Relaxed surfaces of BiP5 (P-1)

Miller indices refer to the conventional cell with roughly a = 10.5 Å, b = 5.7 Å, c = 6.1 Å, alpha = 79.9°, beta = 73.2°, gamma = 52.4°. A slab's termination, or an adsorbate's site, needn't be the most stable one. Unless it was free, the lattice is the bulk crystal's, which may come from another functional.

A (001) slab (4 Bi and 20 P atoms), relaxed in r2SCAN+rVV10:
24
Lattice="5.7921 0 0 -0.5886 8.356 0 0 0 23.2851" pbc="T T F"
Bi 4.077 1.19 7.292
P 1.483 1.652 7.712
P 3.241 6.939 7.837
P 1.702 3.839 7.875
P -0.37 6.565 7.867
P 5.339 4.353 7.989
P 1.069 1.092 9.802
P 4.707 1.628 9.878
P 2.546 6.859 9.949
P 0.364 7.231 9.895
P 4.923 3.811 10.089
Bi 2.313 4.242 10.516
Bi 4.148 8.052 12.77
P 2.126 0.126 13.196
P 3.915 5.434 13.336
P 2.343 2.309 13.407
P 0.305 5.062 13.39
P 0.189 2.846 13.483
P 1.121 7.941 15.296
P 5.347 0.098 15.411
P 3.22 5.355 15.448
P 1.039 5.728 15.418
P 5.566 2.285 15.573
Bi 2.972 2.748 15.993
